Relaxed point defects in HgBaO2 (R-3m)

Each is one defect in a periodic cell, named by the atoms that it adds and removes. Nearby atoms may have rearranged, and its site needn't be the most stable one. Unless it was free, the lattice is the bulk crystal's, which may come from another functional.

One interstitial H atom (Ba12HHg12O24, charge +1), loosely relaxed in r2SCAN+rVV10:
49
Lattice="-8.1734 2.3595 -6.4653 -2.0434 -8.2581 -6.4653 -10.2168 1.1797 6.4653" pbc="T T T"
Ba -10.236 -3.477 -9.71
O -12.2 -4.705 -8.46
O -10.325 -1.163 -8.514
O -8.221 -4.521 -8.369
O -16.378 -4.667 -8.326
Hg -12.198 -4.711 -6.484
Hg -4.121 -4.694 -6.475
Hg -10.292 -1.135 -6.529
Hg -6.273 -0.955 -6.451
Hg -16.424 -4.698 -6.352
Hg -8.172 -4.549 -6.393
O -10.259 -1.117 -4.555
H -7.548 0.634 -4.638
O -7.953 1.571 -4.609
O -12.222 -4.709 -4.515
O -4.114 -4.704 -4.497
O -14.344 -1.079 -4.502
O -6.444 -0.695 -4.49
O -16.448 -4.715 -4.375
O -8.114 -4.627 -4.43
Ba -14.28 -5.848 -3.281
Ba -12.313 -2.332 -3.294
Ba -4.164 -2.29 -3.324
Ba -10.177 -5.824 -3.213
Ba -16.354 -2.279 -3.239
Ba -8.222 -2.262 -3.2
Ba -14.322 1.242 -3.172
Ba -6.137 -5.845 -3.122
Ba -10.267 1.145 -3.109
Ba -5.931 1.258 -2.728
O -14.35 -3.514 -1.981
O -10.269 -3.441 -1.994
O -6.143 -3.414 -1.982
O -12.298 -0.021 -1.971
O -3.883 -0.09 -1.855
O -16.394 0.051 -1.943
O -8.165 0.066 -1.886
Hg -18.287 3.226 -0.101
Hg -10.263 -3.486 -0.027
Hg -6.157 -3.416 -0.007
Hg -12.303 0.001 -0.003
Hg -3.941 -0.04 0.119
Hg -8.187 0.051 0.083
O -10.26 -3.539 1.946
O -12.305 0.035 1.966
O -8.186 0.053 2.05
O -4.038 0.052 2.082
Ba -10.258 -1.162 3.164
O -10.217 1.254 4.467

One interstitial H atom (Ba12HHg12O24, charge -1), relaxed in r2SCAN+rVV10:
49
Lattice="-8.1734 2.3595 -6.4653 -2.0434 -8.2581 -6.4653 -10.2168 1.1797 6.4653" pbc="T T T"
O -10.241 -5.917 -10.975
Ba -10.215 -3.547 -9.728
O -8.285 -4.782 -8.442
O -16.337 -4.703 -8.392
O -12.271 -4.728 -8.439
O -10.21 -1.184 -8.431
H -6.121 -3.542 -6.591
Hg -12.243 -4.728 -6.468
Hg -10.201 -1.19 -6.46
Hg -16.338 -4.673 -6.417
Hg -8.115 -4.685 -6.445
Hg -4.157 -4.689 -6.441
Hg -6.138 -1.256 -6.436
Hg -14.331 -1.196 -6.392
O -12.237 -4.724 -4.496
O -10.208 -1.185 -4.487
O -16.333 -4.652 -4.444
O -8.184 -4.726 -4.438
O -4.083 -4.718 -4.436
O -14.328 -1.199 -4.419
O -6.125 -1.181 -4.432
Ba -6.136 1.185 -3.262
Ba -14.299 -5.893 -3.235
Ba -10.199 -5.89 -3.22
Ba -6.132 -5.878 -3.234
Ba -12.252 -2.378 -3.207
Ba -8.157 -2.371 -3.232
Ba -4.104 -2.371 -3.225
Ba -14.316 1.193 -3.207
Ba -10.222 1.178 -3.231
Ba -16.346 -2.36 -2.963
O -14.198 -3.607 -1.974
O -12.265 -0.001 -1.97
O -8.191 0.003 -1.973
O -4.089 0.011 -1.966
O -16.354 0.126 -1.968
O -10.199 -3.538 -1.925
O -6.14 -3.542 -1.902
Hg -12.273 -0.009 0.002
Hg -8.172 0.02 -0.002
Hg -4.089 0.018 0.005
Hg -10.17 -3.557 0.05
O -10.147 -3.568 2.023
O -12.271 -0.012 1.972
O -8.163 0.016 1.97
O -4.087 0.005 1.978
Ba -10.207 -1.183 3.231
O -10.22 1.179 4.478
Hg -10.227 1.173 6.449

One interstitial H atom (Ba12HHg12O24, atomic moments summing to 0.7 μB), loosely relaxed in r2SCAN+rVV10:
49
Lattice="-8.1734 2.3595 -6.4653 -2.0434 -8.2581 -6.4653 -10.2168 1.1797 6.4653" pbc="T T T"
O -10.188 -6.09 -11.079
Ba -10.212 -3.567 -9.775
O -16.359 -4.71 -8.4
O -12.223 -4.712 -8.449
O -8.217 -4.676 -8.418
O -10.253 -1.296 -8.412
Hg -12.226 -4.696 -6.475
Hg -16.4 -4.707 -6.428
Hg -8.186 -4.675 -6.444
Hg -4.113 -4.718 -6.447
Hg -14.304 -1.179 -6.418
Hg -10.238 -1.24 -6.438
Hg -6.111 -1.174 -6.38
H -8.066 1.411 -5.224
O -16.407 -4.718 -4.455
O -12.243 -4.697 -4.504
O -8.157 -4.697 -4.474
O -4.13 -4.695 -4.463
O -10.206 -1.163 -4.466
O -14.289 -1.175 -4.447
O -6.133 -1.124 -4.407
Ba -14.297 -5.901 -3.267
Ba -10.216 -5.899 -3.222
Ba -6.14 -5.895 -3.193
Ba -12.26 -2.377 -3.19
Ba -8.176 -2.355 -3.18
Ba -4.086 -2.376 -3.181
Ba -16.356 -2.339 -3.205
Ba -14.312 1.173 -3.172
Ba -10.249 1.154 -3.137
Ba -6.075 1.172 -3.06
O -14.339 -3.543 -1.966
O -10.206 -3.529 -1.934
O -6.139 -3.541 -1.925
O -16.326 -0.022 -1.885
O -12.27 -0.025 -1.913
O -8.186 -0.002 -1.903
O -4.024 -0.014 -1.907
Hg -12.282 -5.853 -0.21
Hg -10.212 -3.503 0.051
Hg -12.26 -0.052 0.06
Hg -8.194 -0.027 0.072
Hg -4.03 -0.015 0.066
O -10.187 -3.459 2.033
O -12.249 -0.048 2.029
O -8.188 -0.032 2.042
O -4.07 -0.015 2.037
Ba -10.223 -1.159 3.39
O -10.23 1.182 4.518
